Relaxed surfaces of MgPtO3 (R-3)

Miller indices refer to the conventional cell with roughly a = 5.2 Å, c = 13.7 Å. A slab's termination, or an adsorbate's site, needn't be the most stable one. Unless it was free, the lattice is the bulk crystal's, which may come from another functional.

A (0001) slab (10 Mg, 30 O and 10 Pt atoms), relaxed in r2SCAN with the first 20 atoms held:
50
Lattice="5.1996 0 0 -2.5998 4.503 0 0 0 36.557" pbc="T T F"
Pt 0 0 13.804
O 3.424 0.151 14.803
O 1.018 1.462 14.803
O 3.357 2.89 14.803
Mg 0 3.002 15.613
Mg 2.6 1.501 16.35
O -0.757 1.613 17.159
O 1.582 3.041 17.159
O -0.825 4.352 17.159
Pt 0 0 18.158
Pt 0 3.002 18.399
O 0.757 1.389 19.398
O -1.775 3.153 19.398
O 1.018 4.464 19.398
Mg 2.6 1.501 20.207
Mg 0 0 20.944
O 1.843 0.112 21.754
O 4.182 1.54 21.754
O 1.775 2.851 21.754
Pt 0 3.002 22.753
Mg 0 0 7.884
O 1.909 0.046 7.924
O 4.205 1.631 7.924
O 1.685 2.826 7.924
Pt 0 3.002 8.974
Pt 2.6 1.501 9.1
O 0.821 1.574 10.146
O -1.647 3.005 10.146
O 0.826 4.427 10.146
Mg 0 0 11.075
Mg 0 3.002 11.71
O 1.589 0.03 12.566
O 4.379 1.361 12.566
O 1.831 3.112 12.566
Pt 2.6 1.501 13.562
Pt 2.6 1.501 22.995
O 0.821 1.641 23.991
O -1.589 2.972 23.991
O 0.769 4.393 23.991
Mg 0 0 24.847
Mg 0 3.002 25.482
O -0.821 1.428 26.411
O 1.774 3.078 26.411
O -0.953 4.5 26.411
Pt 2.6 1.501 27.457
Pt 0 0 27.583
O 3.515 0.176 28.633
O 0.995 1.371 28.633
O 3.29 2.956 28.633
Mg 0 3.002 28.673
